Relaxed structures from a DFT study of an adlayer of acac on Al/Co-terminated CoAl(110)

They can include metastable forms and reference structures, such as a clean host or a free molecule. Learned potentials proposed many of the starting structures, and made any amorphous part.

A slab (Al56C30Co56H42O12), relaxed in rev-vdW-DF2 with the first 56 atoms held:
196
Lattice="13.9062 0 0 -4.6354 11.472 0 0 0 27.5" pbc="T T F"
Al 0 0 6
Al 6.953 0 6
Co 4.635 0.819 6
Co 11.589 0.819 6
Al 2.318 1.639 6
Al 9.271 1.639 6
Co 0 2.458 6
Co 6.953 2.458 6
Al 4.635 3.278 6
Al 11.589 3.278 6
Co 2.318 4.097 6
Co 9.271 4.097 6
Al 0 4.917 6
Al 6.953 4.917 6
Co -2.318 5.736 6
Co 4.635 5.736 6
Al 2.318 6.555 6
Al 9.271 6.555 6
Co 0 7.375 6
Co 6.953 7.375 6
Al -2.318 8.194 6
Al 4.635 8.194 6
Co 2.318 9.014 6
Co 9.271 9.014 6
Al 0 9.833 6
Al 6.953 9.833 6
Co -2.318 10.653 6
Co 4.635 10.653 6
Al 3.477 0 8.007
Al 10.43 0 8.007
Co 1.159 0.819 8.007
Co 8.112 0.819 8.007
Al 5.794 1.639 8.007
Al 12.747 1.639 8.007
Co 3.477 2.458 8.007
Co 10.43 2.458 8.007
Al 1.159 3.278 8.007
Al 8.112 3.278 8.007
Co -1.159 4.097 8.007
Co 5.794 4.097 8.007
Al 3.477 4.917 8.007
Al 10.43 4.917 8.007
Co 1.159 5.736 8.007
Co 8.112 5.736 8.007
Al -1.159 6.555 8.007
Al 5.794 6.555 8.007
Co 3.477 7.375 8.007
Co 10.43 7.375 8.007
Al 1.159 8.194 8.007
Al 8.112 8.194 8.007
Co -1.159 9.014 8.007
Co 5.794 9.014 8.007
Al -3.477 9.833 8.007
Al 3.477 9.833 8.007
Co 1.159 10.653 8.007
Co 8.112 10.653 8.007
Al 6.931 9.842 9.918
Co 11.592 0.811 9.975
Al 2.288 1.605 9.978
Al 9.262 1.628 9.957
Co 0.027 2.459 10.006
Al 4.655 3.275 9.973
Al 11.606 3.251 9.978
Co 2.328 4.096 10.026
Co 9.298 4.084 10.027
Al 0.03 4.934 10.009
Al 6.987 4.941 9.985
Co 11.595 5.701 10.012
Co 4.618 5.758 10.035
Al 9.299 6.547 10.025
Co -0.015 7.372 9.956
Co 6.961 7.368 9.956
Al -2.35 8.175 9.982
Co 2.323 9.019 10.049
Co 9.269 9.019 10.019
Al -0.03 9.853 10.025
Co 4.625 10.68 9.987
Al 2.3 11.465 10.048
Co 4.645 0.801 10.073
Co 6.957 2.457 10.058
Al 2.332 6.567 10.052
Al 4.63 8.202 10.051
Co -2.346 10.653 10.083
Al 9.271 11.459 10.053
Co 10.503 2.196 11.823
Co 3.522 2.273 11.782
Co 5.916 4.081 11.836
Co -1.017 3.953 11.868
Co -1.305 8.968 11.886
Co 5.952 9.078 11.876
Co 7.866 10.642 11.888
Co 1.202 0.809 12.04
Co 8.039 0.967 11.972
Al 3.559 4.71 12.043
Co 8.077 5.839 11.981
Co 1.125 5.852 12.006
Co 10.421 7.438 12.014
Al 8.114 8.214 12.025
Al 1.013 8.254 11.957
Al 12.8 1.55 12.052
Al 8.182 3.334 12.117
Al 10.548 4.654 12.062
Al -1.196 6.484 12.065
Al 5.8 6.61 12.051
Al 3.741 9.909 12.053
Co 1.15 10.668 12.082
Al 1.235 3.289 12.15
Co 3.398 7.43 12.188
Al 5.746 1.685 12.372
Al -3.645 9.876 12.381
Al -1.162 11.361 12.439
O 4.829 5.297 13.383
O 11.67 5.39 13.423
O 4.229 11.359 13.356
O 2.438 3.976 13.506
O 9.372 4.046 13.494
O 3.043 9.079 13.533
Al 6.127 10.997 13.558
C 10.928 6.611 13.738
C 1.762 5.247 13.772
C 8.644 5.279 13.761
C 4.117 6.469 13.816
C 9.461 6.505 13.752
C 1.811 9.724 13.775
C 7.733 0.512 13.904
C 2.678 6.375 13.903
C 1.872 11.163 13.936
O 1.102 1.312 13.956
O 5.144 2.276 14.107
O 9.806 9.705 14.188
O 11.105 1.225 14.336
O -1.247 11.179 14.318
H 9.01 7.291 14.365
H 2.282 7.156 14.543
H 0.694 7.985 14.502
H 5.776 0.091 14.64
H 5.854 7.483 14.646
H 0.033 4.346 14.696
H 6.987 4.305 14.724
H -1.277 7.474 14.754
C 0.961 9.005 14.806
H 8.799 2.119 14.873
C 0.758 5.146 14.896
C 7.736 5.076 14.944
C 4.826 7.209 14.929
C -2.339 7.267 14.934
H 0.02 9.534 14.936
H 0.189 6.078 14.986
C 7.994 1.407 15.08
H 12.155 3.414 15.137
H 4.298 8.144 15.144
H -2.832 8.22 15.133
C 0.766 1.127 15.166
H 7.204 6 15.201
H 7.091 1.976 15.32
C 4.652 2.334 15.296
H 4.764 4.456 15.33
C 9.314 10.164 15.291
O 5.882 10.27 15.266
C 3.547 0.052 15.542
H 10.473 3.598 15.543
C 11.136 1.59 15.578
H 7.831 8.658 15.648
H 1.816 2.91 15.723
C -4.504 11.467 15.742
C 11.383 3.039 15.824
H 8.328 4.758 15.826
H -2.421 6.606 15.82
H 4.858 6.584 15.842
H 1.505 8.95 15.77
H 1.261 4.959 15.863
H 8.251 0.8 15.966
C 4.062 1.273 15.994
C 4.801 3.63 16.047
C 1.062 2.242 16.144
C 8.669 9.132 16.185
H -2.032 9.688 16.176
H 0.147 2.817 16.354
H 9.39 8.34 16.442
C 5.879 10.839 16.423
C 10.874 0.702 16.633
H 5.779 3.667 16.556
C -1.489 10.53 16.612
H 13.687 0.155 16.763
H 4.018 3.744 16.809
H 11.642 3.251 16.87
H 3.921 1.458 17.061
H 1.415 1.834 17.102
H 8.29 9.575 17.114
H -0.588 10.148 17.12
H -2.118 11.011 17.374
H 5.876 8.987 17.507
H 4.322 9.826 17.459
C 5.409 9.981 17.563
H 10.883 1.091 17.65
H 5.607 10.438 18.54

A slab (Al56C35Co56H49O14), relaxed in rev-vdW-DF2 with the first 56 atoms held:
210
Lattice="13.9062 0 0 -4.6354 11.472 0 0 0 27.5" pbc="T T F"
Al 0 0 6
Al 6.953 0 6
Co 4.635 0.819 6
Co 11.589 0.819 6
Al 2.318 1.639 6
Al 9.271 1.639 6
Co 0 2.458 6
Co 6.953 2.458 6
Al 4.635 3.278 6
Al 11.589 3.278 6
Co 2.318 4.097 6
Co 9.271 4.097 6
Al 0 4.917 6
Al 6.953 4.917 6
Co -2.318 5.736 6
Co 4.635 5.736 6
Al 2.318 6.555 6
Al 9.271 6.555 6
Co 0 7.375 6
Co 6.953 7.375 6
Al -2.318 8.194 6
Al 4.635 8.194 6
Co 2.318 9.014 6
Co 9.271 9.014 6
Al 0 9.833 6
Al 6.953 9.833 6
Co -2.318 10.653 6
Co 4.635 10.653 6
Al 3.477 0 8.007
Al 10.43 0 8.007
Co 1.159 0.819 8.007
Co 8.112 0.819 8.007
Al 5.794 1.639 8.007
Al 12.747 1.639 8.007
Co 3.477 2.458 8.007
Co 10.43 2.458 8.007
Al 1.159 3.278 8.007
Al 8.112 3.278 8.007
Co -1.159 4.097 8.007
Co 5.794 4.097 8.007
Al 3.477 4.917 8.007
Al 10.43 4.917 8.007
Co 1.159 5.736 8.007
Co 8.112 5.736 8.007
Al -1.159 6.555 8.007
Al 5.794 6.555 8.007
Co 3.477 7.375 8.007
Co 10.43 7.375 8.007
Al 1.159 8.194 8.007
Al 8.112 8.194 8.007
Co -1.159 9.014 8.007
Co 5.794 9.014 8.007
Al -3.477 9.833 8.007
Al 3.477 9.833 8.007
Co 1.159 10.653 8.007
Co 8.112 10.653 8.007
Al 0.001 -0.001 9.953
Al 6.955 0 10.03
Co 4.623 0.819 10.027
Co 11.594 0.831 10.026
Al 2.319 1.639 10.03
Al 9.272 1.638 9.954
Co -0.012 2.458 10.027
Co 6.959 2.47 10.026
Al 4.637 3.276 9.953
Al 11.59 3.278 10.03
Co 2.323 4.109 10.026
Co 9.259 4.097 10.027
Al 0.002 4.916 9.953
Al 6.955 4.917 10.029
Co -2.312 5.748 10.026
Co 4.623 5.735 10.026
Al 2.319 6.556 10.03
Al 9.273 6.554 9.953
Co -0.012 7.375 10.027
Co 6.959 7.386 10.025
Al -2.316 8.195 10.03
Al 4.637 8.193 9.953
Co 2.323 9.025 10.026
Co 9.258 9.013 10.026
Al 0.002 9.832 9.953
Al 6.954 9.834 10.03
Co -2.312 10.664 10.025
Co 4.623 10.652 10.028
Co 0.996 0.855 11.9
Co 8.133 0.991 11.905
Co 10.268 2.493 11.902
Co 3.498 2.63 11.904
Co 5.633 4.131 11.9
Co -1.138 4.27 11.905
Co 0.998 5.771 11.901
Co 8.134 5.908 11.904
Co 10.268 7.41 11.901
Co 3.498 7.547 11.905
Co 5.633 9.049 11.9
Co -1.138 9.187 11.905
Co 0.998 10.687 11.902
Co 8.132 10.825 11.905
Al 5.848 1.564 12.023
Al 1.212 3.203 12.021
Al 10.483 4.842 12.021
Al 5.848 6.48 12.019
Al 1.212 8.12 12.023
Al -3.424 9.759 12.02
Al 5.847 11.398 12.024
Al 3.369 0.161 12.294
Al 12.64 1.8 12.295
Al 8.005 3.439 12.293
Al 3.37 5.077 12.294
Al -1.265 6.717 12.293
Al 8.005 8.355 12.294
Al 3.37 9.994 12.297
O 0.414 4.319 13.348
O 9.685 5.958 13.349
O 5.049 7.594 13.346
O 0.407 9.234 13.35
O -4.226 10.874 13.346
O 9.681 1.041 13.352
O 5.049 2.675 13.353
O 3.386 0.162 14.206
O 12.659 1.795 14.207
O 8.017 3.44 14.205
O 3.391 5.07 14.206
O -1.244 6.713 14.206
O 8.025 8.349 14.206
O 3.395 9.985 14.208
H 6.943 1.41 14.57
H 2.309 3.053 14.564
H 11.584 4.697 14.569
H 6.95 6.332 14.56
H 2.299 7.975 14.561
H -2.331 9.612 14.559
H 6.932 11.244 14.565
C 9.792 0.945 14.676
C 5.159 2.571 14.676
C 0.525 4.216 14.671
C 9.797 5.854 14.672
C 5.161 7.486 14.668
C 0.514 9.132 14.673
C -4.117 10.768 14.669
H 5.55 0.48 14.894
H 0.913 2.124 14.883
H 10.19 3.763 14.87
H 5.559 5.394 14.866
H 0.914 7.043 14.914
H 10.186 8.677 14.879
H 5.538 10.327 14.927
C 6.005 1.445 15.138
C 1.369 3.088 15.131
C 10.641 4.726 15.13
C 6.008 6.358 15.123
C 1.367 8.014 15.139
C -3.269 9.643 15.127
C 6.002 11.294 15.146
C 12.996 1.293 15.348
C 8.356 2.941 15.347
C 3.728 4.57 15.347
C -0.906 6.212 15.346
C 8.363 7.848 15.347
C 3.73 9.479 15.349
C -0.919 11.128 15.347
C 13.805 0.161 15.56
C 9.172 1.816 15.562
C 4.538 3.44 15.564
C -0.093 5.084 15.561
C 9.177 6.721 15.562
C 4.54 8.349 15.561
C -0.112 9.996 15.562
H 6.205 1.482 16.216
H 1.567 3.123 16.21
H 10.833 4.753 16.21
H 6.203 6.388 16.203
H 1.578 8.067 16.215
H -3.07 9.679 16.206
H 6.214 11.351 16.221
H 2.303 0.926 16.349
H 6.953 4.224 16.347
H 2.355 5.892 16.339
H -2.279 7.534 16.34
H 6.973 9.15 16.342
H 11.578 2.551 16.357
H 2.254 10.654 16.373
C 3.22 0.374 16.578
H 9.359 1.592 16.615
C 12.505 2.013 16.58
H 4.721 3.212 16.617
C 7.861 3.659 16.579
H 0.093 4.857 16.613
C 3.236 5.289 16.58
H 9.363 6.492 16.614
C -1.4 6.928 16.581
H 4.723 8.114 16.612
C 7.866 8.564 16.58
H 0.062 9.761 16.614
C 3.23 10.199 16.576
H -4.555 11.399 16.612
H 3.921 11.013 16.846
H 3.972 1.1 16.925
H -0.655 2.752 16.911
H 8.622 4.372 16.937
H 4.017 5.965 16.965
H -0.618 7.599 16.971
H 8.637 9.258 16.954
H 12.338 1.315 17.414
H 7.659 2.954 17.4
H 2.99 4.581 17.386
H -1.65 6.216 17.383
H 7.64 7.856 17.392
H 3.152 9.522 17.44
H -1.603 11.144 17.405

A slab (Al56C35Co56H49O14), relaxed in rev-vdW-DF2 with the first 56 atoms held:
210
Lattice="13.9062 0 0 -4.6354 11.472 0 0 0 27.5" pbc="T T F"
Al 0 0 6
Al 6.953 0 6
Co 4.635 0.819 6
Co 11.589 0.819 6
Al 2.318 1.639 6
Al 9.271 1.639 6
Co 0 2.458 6
Co 6.953 2.458 6
Al 4.635 3.278 6
Al 11.589 3.278 6
Co 2.318 4.097 6
Co 9.271 4.097 6
Al 0 4.917 6
Al 6.953 4.917 6
Co -2.318 5.736 6
Co 4.635 5.736 6
Al 2.318 6.555 6
Al 9.271 6.555 6
Co 0 7.375 6
Co 6.953 7.375 6
Al -2.318 8.194 6
Al 4.635 8.194 6
Co 2.318 9.014 6
Co 9.271 9.014 6
Al 0 9.833 6
Al 6.953 9.833 6
Co -2.318 10.653 6
Co 4.635 10.653 6
Al 3.477 0 8.007
Al 10.43 0 8.007
Co 1.159 0.819 8.007
Co 8.112 0.819 8.007
Al 5.794 1.639 8.007
Al 12.747 1.639 8.007
Co 3.477 2.458 8.007
Co 10.43 2.458 8.007
Al 1.159 3.278 8.007
Al 8.112 3.278 8.007
Co -1.159 4.097 8.007
Co 5.794 4.097 8.007
Al 3.477 4.917 8.007
Al 10.43 4.917 8.007
Co 1.159 5.736 8.007
Co 8.112 5.736 8.007
Al -1.159 6.555 8.007
Al 5.794 6.555 8.007
Co 3.477 7.375 8.007
Co 10.43 7.375 8.007
Al 1.159 8.194 8.007
Al 8.112 8.194 8.007
Co -1.159 9.014 8.007
Co 5.794 9.014 8.007
Al -3.477 9.833 8.007
Al 3.477 9.833 8.007
Co 1.159 10.653 8.007
Co 8.112 10.653 8.007
Al 9.297 6.599 9.898
Al 13.895 0.001 10
Co 4.638 0.801 9.962
Co 11.563 0.844 10.017
Al 2.313 1.656 10.014
Al 9.234 1.653 10.004
Co -0.009 2.443 10.01
Al 4.662 3.299 9.993
Co 2.314 4.081 9.986
Co 9.279 4.117 10.019
Al -0.04 4.903 10.01
Al 6.975 4.951 10.026
Co 4.679 5.74 10.023
Al 2.311 6.564 9.999
Co 6.963 7.406 9.975
Al -2.342 8.156 10.042
Al 4.646 8.175 10.025
Co 2.317 8.987 10.041
Co 9.267 9.026 9.984
Al 0.009 9.804 9.996
Al 6.969 9.825 9.976
Co -2.322 10.625 9.975
Co 4.624 10.648 10.014
Al 2.313 11.441 10.001
Co 6.948 2.483 10.057
Al 11.577 3.292 10.079
Co 11.586 5.723 10.089
Co -0.026 7.376 10.101
Co 8.432 5.913 11.841
Al 3.435 0.067 11.879
Co 1.092 0.862 11.93
Al 5.794 1.461 11.922
Co 3.582 2.603 11.934
Al 3.431 4.992 11.934
Co 1.097 5.729 11.863
Co 8.083 10.595 11.872
Co 8.104 0.792 12.049
Co 10.309 2.376 11.956
Co 3.537 7.357 12.024
Co 10.246 7.355 11.977
Co -1.087 8.916 11.981
Co 5.786 9.08 11.969
Al 3.45 9.84 12.032
Co 1.108 10.509 11.996
Al 5.768 11.43 12.004
Al 12.67 1.625 12.102
Al 1.181 3.282 12.059
Al 8.096 3.559 12.064
Co -1.132 4.067 12.078
Co 5.805 4.09 12.089
Al 6.165 6.585 12.054
Al -3.524 9.752 12.051
Al 1.218 8.067 12.359
Al 10.556 4.932 12.484
Al -1.187 6.553 12.587
O -1.903 10.311 13.124
O 4.816 2.104 13.415
O 6.683 8.005 13.368
O 9.093 2.859 13.503
O 5.423 5.677 13.468
C 7.072 1.572 13.688
C 6.087 2.789 13.68
C 4.198 6.359 13.72
O 1.088 0.646 13.781
C 8.49 1.651 13.839
Al 8.622 7.985 13.791
O 1.479 3.517 13.926
C 4.288 7.795 13.866
C 5.506 8.605 13.873
C -0.969 9.578 13.851
C 0.331 10.33 13.949
O 12.258 1.306 13.99
C -0.887 3.557 14.091
H 6.636 0.792 14.323
O 10.492 5.066 14.341
O 1.424 8.278 14.301
H 0.227 11.328 14.405
O -0.837 6.463 14.515
H 3.526 8.204 14.529
O 8.801 9.741 14.527
H -1.417 4.387 14.564
H 3.272 4.588 14.561
C 1.292 9.513 14.631
C 12.452 2.317 14.72
C 0.485 3.598 14.692
H 10.177 0.743 14.832
C 3.357 5.661 14.771
H 2.347 6.092 14.784
H 3.007 2.093 14.896
H 6.458 10.221 14.925
C 1.445 0.584 14.993
C 9.107 0.914 14.983
H -2.435 8.426 14.962
C 6.099 3.415 15.058
C -1.583 9.1 15.132
C 5.715 9.436 15.088
H 3.972 11.422 15.07
H 5.221 4.041 15.231
H 6.992 4.042 15.175
H 3.533 0.498 15.436
O 8.615 7.178 15.409
H 4.771 9.881 15.399
C 2.711 1.227 15.494
C 10.603 5.063 15.608
H 6.233 6.407 15.749
H -0.833 8.61 15.743
H -1.948 9.974 15.694
C 8.981 10.348 15.688
H 6.119 2.617 15.827
H 3.827 5.792 15.763
C -1.099 6.303 15.759
H 8.943 1.454 15.935
H 9.541 3.265 15.91
H 6.029 8.766 15.904
C 1.922 9.957 15.92
C -3.976 11.328 15.927
H 2.074 11.043 15.963
C 12.146 2.171 16.179
C 0.774 3.723 16.158
H 2.85 9.418 16.151
H 11.235 1.576 16.31
H 1.68 4.328 16.304
H 8.596 4.693 16.281
C -2.248 5.693 16.297
H 0.859 7.08 16.262
C 9.598 4.253 16.375
H 2.628 1.499 16.557
H 12.963 1.598 16.649
H 0.976 2.733 16.591
C 8.08 6.942 16.586
H 12.039 3.132 16.69
H -0.067 4.152 16.704
C 6.774 6.517 16.694
H 1.198 9.71 16.719
C -0.06 6.768 16.771
H 7.647 9.063 16.87
C 8.104 10.049 16.886
H 7.282 10.784 16.923
H 0.83 0.097 16.98
H 9.854 4.151 17.438
H 11.631 5.627 17.387
H -0.457 7.611 17.359
H 9.905 7.713 17.385
H 0.174 5.982 17.5
O 4.771 5.95 17.748
C 9.024 7.171 17.748
H 8.682 10.168 17.812
C 5.987 6.182 17.864
H 9.361 6.22 18.183
H 8.551 7.745 18.553
H 7.521 5.488 19.268
C 6.593 6.077 19.257
H 6.831 7.074 19.659
H 5.85 5.608 19.911

A slab (Al56C35Co56H49O14), relaxed in rev-vdW-DF2 with the first 56 atoms held:
210
Lattice="13.9062 0 0 -4.6354 11.472 0 0 0 27.5" pbc="T T F"
Al 0 0 6
Al 6.953 0 6
Co 4.635 0.819 6
Co 11.589 0.819 6
Al 2.318 1.639 6
Al 9.271 1.639 6
Co 0 2.458 6
Co 6.953 2.458 6
Al 4.635 3.278 6
Al 11.589 3.278 6
Co 2.318 4.097 6
Co 9.271 4.097 6
Al 0 4.917 6
Al 6.953 4.917 6
Co -2.318 5.736 6
Co 4.635 5.736 6
Al 2.318 6.555 6
Al 9.271 6.555 6
Co 0 7.375 6
Co 6.953 7.375 6
Al -2.318 8.194 6
Al 4.635 8.194 6
Co 2.318 9.014 6
Co 9.271 9.014 6
Al 0 9.833 6
Al 6.953 9.833 6
Co -2.318 10.653 6
Co 4.635 10.653 6
Al 3.477 0 8.007
Al 10.43 0 8.007
Co 1.159 0.819 8.007
Co 8.112 0.819 8.007
Al 5.794 1.639 8.007
Al 12.747 1.639 8.007
Co 3.477 2.458 8.007
Co 10.43 2.458 8.007
Al 1.159 3.278 8.007
Al 8.112 3.278 8.007
Co -1.159 4.097 8.007
Co 5.794 4.097 8.007
Al 3.477 4.917 8.007
Al 10.43 4.917 8.007
Co 1.159 5.736 8.007
Co 8.112 5.736 8.007
Al -1.159 6.555 8.007
Al 5.794 6.555 8.007
Co 3.477 7.375 8.007
Co 10.43 7.375 8.007
Al 1.159 8.194 8.007
Al 8.112 8.194 8.007
Co -1.159 9.014 8.007
Co 5.794 9.014 8.007
Al -3.477 9.833 8.007
Al 3.477 9.833 8.007
Co 1.159 10.653 8.007
Co 8.112 10.653 8.007
Al 0.018 0.005 10.015
Co 4.635 0.817 9.991
Co 11.593 0.811 10.019
Al 2.306 1.623 10.016
Al 9.29 1.645 10.018
Co 0.002 2.459 9.992
Co 6.961 2.452 10.019
Al 4.654 3.282 10.015
Al 11.579 3.263 10.017
Co 2.323 4.088 10.017
Co 9.271 4.095 9.992
Al 0.018 4.923 10.017
Al 6.942 4.901 10.017
Co -2.31 5.73 10.02
Co 4.637 5.735 9.99
Al 2.307 6.541 10.015
Al 9.29 6.561 10.016
Co 0 7.374 9.994
Co 6.959 7.367 10.017
Al -2.328 8.18 10.018
Al 4.654 8.2 10.015
Co 2.323 9.007 10.019
Co 9.271 9.012 9.99
Al 0.019 9.839 10.018
Al 6.941 9.818 10.016
Co -2.311 10.646 10.018
Co 4.637 10.653 9.993
Al 2.308 11.457 10.018
Co 8.194 0.714 11.926
Co 3.555 2.345 11.918
Co -1.077 3.991 11.924
Co 8.192 5.625 11.92
Co 3.556 7.264 11.919
Co -1.077 8.907 11.925
Co 8.189 10.54 11.919
Al 5.813 1.613 12.012
Al 12.765 1.616 12.014
Al 1.18 3.255 12.027
Al 8.126 3.252 12.032
Al 3.494 4.891 12.014
Al 10.449 4.891 12.015
Al -1.144 6.533 12.031
Al 5.814 6.532 12.02
Al 1.179 8.171 12.025
Al 8.127 8.167 12.021
Al -3.458 9.808 12.013
Al 3.493 9.811 12.02
Al -1.145 11.446 12.029
Al 5.815 11.45 12.031
Co 1.162 0.807 12.06
Co 10.442 2.45 12.061
Co 5.798 4.086 12.063
Co 1.17 5.724 12.056
Co 10.436 7.366 12.064
Co 5.801 9 12.056
Co 1.169 10.646 12.061
O 12.017 0.153 13.389
O 7.458 1.858 13.399
O 2.754 3.436 13.386
O -1.816 5.133 13.395
O 7.412 6.735 13.389
O 2.772 8.376 13.386
O -1.822 10.046 13.397
O 1.113 0.902 14.114
O 10.382 2.498 14.121
O 5.752 4.185 14.119
O 1.111 5.772 14.113
O 10.391 7.455 14.123
O 5.751 9.07 14.111
O 1.115 10.71 14.121
H 12.6 2.932 14.558
H 7.987 4.536 14.605
H 3.306 6.168 14.623
H -1.272 7.856 14.558
H 3.351 11.136 14.552
C 12.126 0.017 14.71
H 3.33 1.233 14.66
C 7.506 1.705 14.722
H 4.694 2.244 14.731
C 2.862 3.297 14.707
C -1.759 4.979 14.717
C 7.494 6.587 14.711
C 2.86 8.23 14.708
H 7.949 9.421 14.687
C -1.768 9.896 14.72
H 9.317 10.427 14.724
H 9.336 5.547 14.831
H 4.681 7.151 14.796
H 9.322 0.626 15.001
H 0.052 3.88 14.955
H 0.059 8.834 14.982
C 3.683 2.151 15.138
C 3.649 7.067 15.146
C 8.311 10.345 15.146
C 8.25 0.52 15.184
C -1.015 3.792 15.172
C 8.297 5.432 15.152
C -1.009 8.719 15.181
C 1.425 0.447 15.258
C 10.717 2.055 15.264
C 6.074 3.736 15.263
C 1.437 5.325 15.256
C 10.721 7.01 15.266
C 6.064 8.616 15.255
C 1.449 10.266 15.264
C 11.517 0.907 15.567
C 6.872 2.589 15.568
C 2.244 4.181 15.563
C 11.521 5.863 15.569
C 6.862 7.467 15.562
C 2.246 9.116 15.565
C -2.407 10.776 15.565
H 8.088 0.306 16.247
H 5.359 0.572 16.238
H 0.248 1.993 16.196
H 3.72 2.029 16.227
H -1.152 3.592 16.242
H 9.93 3.817 16.226
H 8.258 5.267 16.236
H 5.092 5.407 16.209
H 3.63 6.924 16.233
H 0.415 6.977 16.196
H -1.156 8.508 16.247
H 9.951 8.772 16.235
H 4.974 10.225 16.19
H 8.358 10.242 16.236
C 0.896 1.165 16.484
C 10.198 2.79 16.485
C 5.549 4.457 16.488
C 0.913 6.049 16.481
C 10.19 7.736 16.486
C 5.543 9.341 16.479
C 0.925 10.998 16.484
H 11.664 0.714 16.631
H 6.981 2.379 16.634
H 2.382 3.99 16.629
H -2.264 5.654 16.634
H 6.977 7.262 16.629
H 2.382 8.912 16.629
H -2.303 10.567 16.632
H 9.27 7.248 16.842
H -0.017 10.538 16.82
H 9.3 2.284 16.872
H 4.798 3.836 17
H 0.198 5.407 17.02
H 0.333 0.466 17.123
H 1.73 1.55 17.092
H 4.897 8.671 17.071
H 6.376 9.639 17.134
H 6.359 4.637 17.212
H 1.733 6.271 17.182
H 10.943 2.793 17.295
H -2.992 7.712 17.314
H 1.636 10.943 17.321
